Relaxed surfaces of BaCo2Si2 (I4/mmm)

Miller indices refer to the conventional cell with roughly a = 4.0 Å, c = 11.9 Å. A slab's termination, or an adsorbate's site, needn't be the most stable one. Unless it was free, the lattice is the bulk crystal's, which may come from another functional.

A (001) slab (3 Ba, 6 Co and 6 Si atoms), relaxed in r2SCAN with the first 5 atoms held:
15
Lattice="3.8994 0 0 0 3.8994 0 0 0 32.2292" pbc="T T F"
Si 1.95 1.95 14.042
Co 1.95 0 15.117
Co 0 1.95 15.117
Si 0 0 16.192
Ba 1.95 1.95 18.188
Si 0 0 8.01
Co 1.95 0 9.047
Co 0 1.95 9.047
Si 1.95 1.95 10.096
Ba 0 0 12.06
Si 0 0 20.204
Co 1.95 0 21.265
Co 0 1.95 21.265
Si 1.95 1.95 22.39
Ba 0 0 24.13
